Relaxed structures: Cmce Ga(001) on P63mc GaN(11-20)

5 cells of Ga(001) on 3 of GaN(11-20), with [010] along [1-101]; the film is strained by +4.0% and −2.4% in the plane and −0.8% along its normal. The learned potential PET-MAD placed the film on the substrate, for up to three pairs of terminations. DFT then relaxed up to 6 Å on each side of the interface, with the rest of the substrate held and the rest of the film rigid, and the same atoms of each slab alone.

The interface (Ga132N72), relaxed in r2SCAN+rVV10:
204
Lattice="5.1828 5.512 0 -10.3655 5.512 0 0 0 44.8" pbc="T T F"
N -4.525 4.575 7.18
N 0.658 4.575 7.18
N -7.115 6.446 7.179
N -1.933 6.446 7.179
N 3.25 6.446 7.179
N -4.525 10.087 7.18
Ga -0.126 0.725 7.408
Ga -7.901 4.783 7.406
Ga -2.718 4.783 7.406
Ga 2.465 4.783 7.406
Ga -5.309 6.237 7.408
Ga -0.126 6.237 7.408
Ga -2.591 1.857 8.728
Ga -5.184 3.653 8.727
Ga -0.001 3.653 8.727
Ga -7.774 7.369 8.728
Ga -2.591 7.369 8.728
Ga -5.184 9.165 8.727
N 0.642 1.835 8.767
N -1.95 3.675 8.766
N 3.233 3.675 8.766
N -4.54 7.347 8.767
N 0.642 7.347 8.767
N -1.95 9.187 8.766
Ga -0.005 0.911 10.384
Ga -7.779 4.6 10.384
N -4.551 4.583 10.356
Ga -2.597 4.6 10.384
N 0.632 4.583 10.356
Ga 2.586 4.6 10.384
N -7.143 6.439 10.356
Ga -5.188 6.424 10.384
N -1.96 6.439 10.356
Ga -0.005 6.424 10.384
N 3.223 6.439 10.356
N -4.551 10.095 10.356
Ga -2.592 1.837 11.951
N 0.639 1.837 11.951
Ga -5.183 3.675 11.951
N -1.953 3.675 11.951
Ga 0 3.675 11.951
N 3.23 3.675 11.951
Ga -7.774 7.349 11.951
N -4.544 7.349 11.951
Ga -2.592 7.349 11.951
N 0.639 7.349 11.951
Ga -5.183 9.187 11.951
N -1.953 9.187 11.951
Ga 0 0.919 13.542
Ga -7.774 4.593 13.542
N -4.544 4.593 13.542
Ga -2.592 4.593 13.542
N 0.639 4.593 13.542
Ga 2.591 4.593 13.542
N -7.135 6.431 13.542
Ga -5.183 6.431 13.542
N -1.953 6.431 13.542
Ga 0 6.431 13.542
N 3.23 6.431 13.542
N -4.544 10.105 13.542
Ga -2.592 1.837 15.133
N 0.639 1.837 15.133
Ga -5.183 3.675 15.133
N -1.953 3.675 15.133
Ga 0 3.675 15.133
N 3.23 3.675 15.133
Ga -7.774 7.349 15.133
N -4.544 7.349 15.133
Ga -2.592 7.349 15.133
N 0.639 7.349 15.133
Ga -5.183 9.187 15.133
N -1.953 9.187 15.133
Ga 0 0.919 16.724
Ga -7.774 4.593 16.724
N -4.544 4.593 16.724
Ga -2.592 4.593 16.724
N 0.639 4.593 16.724
Ga 2.591 4.593 16.724
N -7.135 6.431 16.724
Ga -5.183 6.431 16.724
N -1.953 6.431 16.724
Ga 0 6.431 16.724
N 3.23 6.431 16.724
N -4.544 10.105 16.724
Ga -2.592 1.837 18.315
N 0.639 1.837 18.315
Ga -5.183 3.675 18.315
N -1.953 3.675 18.315
Ga 0 3.675 18.315
N 3.23 3.675 18.315
Ga -7.774 7.349 18.315
N -4.544 7.349 18.315
Ga -2.592 7.349 18.315
N 0.639 7.349 18.315
Ga -5.183 9.187 18.315
N -1.953 9.187 18.315
Ga -0.015 0.914 19.889
Ga -7.783 4.592 19.895
N -4.544 4.587 19.904
Ga -2.592 4.587 19.906
N 0.632 4.59 19.915
Ga 2.582 4.591 19.909
N -7.138 6.423 19.887
Ga -5.188 6.422 19.894
N -1.953 6.423 19.902
Ga -0.002 6.427 19.909
N 3.218 6.427 19.907
N -4.553 10.104 19.906
Ga -2.608 1.826 21.504
N 0.62 1.833 21.465
Ga -5.19 3.661 21.486
N -1.966 3.667 21.496
Ga -0.017 3.665 21.505
N 3.213 3.663 21.495
Ga -7.796 7.347 21.465
N -4.544 7.345 21.468
Ga -2.597 7.345 21.488
N 0.625 7.335 21.513
Ga -5.201 9.167 21.488
N -1.955 9.175 21.468
Ga -0.019 0.877 23.026
Ga -7.793 4.593 23.038
N -7.137 6.416 23.012
Ga 2.571 4.536 23.115
N -4.539 4.617 23.063
Ga -2.597 4.606 23.09
N 0.625 4.576 23.12
Ga -5.2 6.441 23.05
N -1.966 6.441 23.095
Ga -0.027 6.407 23.114
N 3.216 6.365 23.077
N -4.557 10.085 23.072
N 0.66 1.795 24.547
N -1.961 3.602 24.585
Ga -5.194 3.687 24.605
N -4.555 7.384 24.594
N -1.944 9.232 24.621
Ga -2.617 1.772 24.651
Ga -0.024 3.615 24.686
N 3.229 3.6 24.702
Ga -7.754 7.225 24.682
Ga -2.601 7.396 24.683
N 0.623 7.362 24.655
Ga -5.17 9.211 24.711
Ga -7.3 5.094 26.106
Ga 0.11 1.118 26.282
Ga 2.758 4.384 26.439
Ga -5.006 6.673 26.358
Ga -2.442 3.948 26.477
Ga 0.062 7.251 26.572
Ga -2.326 6.406 26.944
Ga -4.506 9.841 27.149
Ga -2.409 1.474 27.233
Ga 0.478 3.699 27.205
Ga -4.996 4.275 27.235
Ga -8.514 7.085 28.215
Ga -6.213 8.047 28.182
Ga -1.095 5.042 28.637
Ga -7.407 4.371 28.731
Ga -3.499 7.681 28.65
Ga 4.012 5.135 28.795
Ga 0.861 6.562 29.003
Ga -0.653 2.279 29.099
Ga -4.3 4.871 29.578
Ga -0.88 8.109 30.309
Ga -9.149 5.893 30.393
Ga 2.155 4.865 30.51
Ga -5.232 7.236 30.479
Ga -2.089 3.824 30.605
Ga -3.536 1.979 31.297
Ga 0.61 3.082 31.297
Ga -6.646 5.286 31.297
Ga -2.5 6.389 31.297
Ga -5.609 9.696 31.297
Ga -5.09 3.635 32.732
Ga -0.944 4.737 32.732
Ga 3.202 5.839 32.732
Ga -8.2 6.942 32.732
Ga -4.054 8.044 32.732
Ga -0.39 2.064 33.473
Ga -7.646 4.268 33.473
Ga -3.499 5.371 33.473
Ga 0.647 6.473 33.473
Ga -6.609 8.678 33.473
Ga -1.773 3.776 35.087
Ga 2.373 4.879 35.087
Ga -9.029 5.981 35.087
Ga -4.883 7.083 35.087
Ga -0.736 8.186 35.087
Ga -3.367 1.926 35.644
Ga 0.779 3.029 35.644
Ga -6.477 5.233 35.644
Ga -2.331 6.336 35.644
Ga -5.44 9.643 35.644
Ga -1.057 2.449 37.562
Ga 3.089 3.551 37.562
Ga -8.313 4.654 37.562
Ga -4.167 5.756 37.562
Ga -0.02 6.858 37.562
Ga -5.759 3.771 37.672
Ga -1.612 4.873 37.672
Ga 2.534 5.975 37.672
Ga -8.868 7.078 37.672
Ga -4.722 8.18 37.672

The strained slab of Cmce Ga(001) alone (Ga60), relaxed in r2SCAN+rVV10:
60
Lattice="5.1828 5.512 0 -10.3655 5.512 0 0 0 25.6" pbc="T T F"
Ga 0.369 0.68 7.185
Ga -0.198 3.119 7.166
Ga -2.741 3.988 7.186
Ga 3.948 4.221 7.166
Ga 1.405 5.09 7.186
Ga -7.453 5.324 7.166
Ga -3.307 6.426 7.166
Ga -5.851 7.295 7.186
Ga 0.839 7.528 7.166
Ga -1.705 8.398 7.186
Ga -5.093 3.543 9.138
Ga -0.947 4.646 9.138
Ga 3.2 5.748 9.138
Ga -8.203 6.85 9.138
Ga -4.056 7.953 9.138
Ga -0.39 2.081 9.718
Ga -7.646 4.286 9.718
Ga -3.5 5.388 9.718
Ga 0.647 6.49 9.718
Ga -6.609 8.695 9.718
Ga -2.144 3.661 11.291
Ga 2.002 4.763 11.291
Ga -9.399 5.866 11.291
Ga -5.253 6.968 11.291
Ga -1.107 8.071 11.291
Ga 0.437 3.003 12.082
Ga -6.819 5.208 12.082
Ga -2.673 6.311 12.082
Ga 1.473 7.413 12.082
Ga -5.783 9.618 12.082
Ga -5.264 3.556 13.517
Ga -1.118 4.659 13.517
Ga 3.028 5.761 13.517
Ga -8.374 6.864 13.517
Ga -4.227 7.966 13.517
Ga -0.563 1.985 14.258
Ga -7.819 4.19 14.258
Ga -3.673 5.293 14.258
Ga 0.473 6.395 14.258
Ga -6.782 8.6 14.258
Ga -1.946 3.698 15.872
Ga 2.2 4.8 15.872
Ga -9.202 5.903 15.872
Ga -5.056 7.005 15.872
Ga -0.91 8.108 15.872
Ga 0.606 2.95 16.429
Ga -6.65 5.155 16.429
Ga -2.504 6.257 16.429
Ga 1.642 7.36 16.429
Ga -5.614 9.565 16.429
Ga -1.23 2.37 18.348
Ga 2.916 3.473 18.348
Ga -8.486 4.575 18.348
Ga -4.34 5.678 18.348
Ga -0.194 6.78 18.348
Ga 1.324 1.487 18.457
Ga -5.932 3.692 18.457
Ga -1.786 4.795 18.457
Ga 2.36 5.897 18.457
Ga -4.896 8.102 18.457
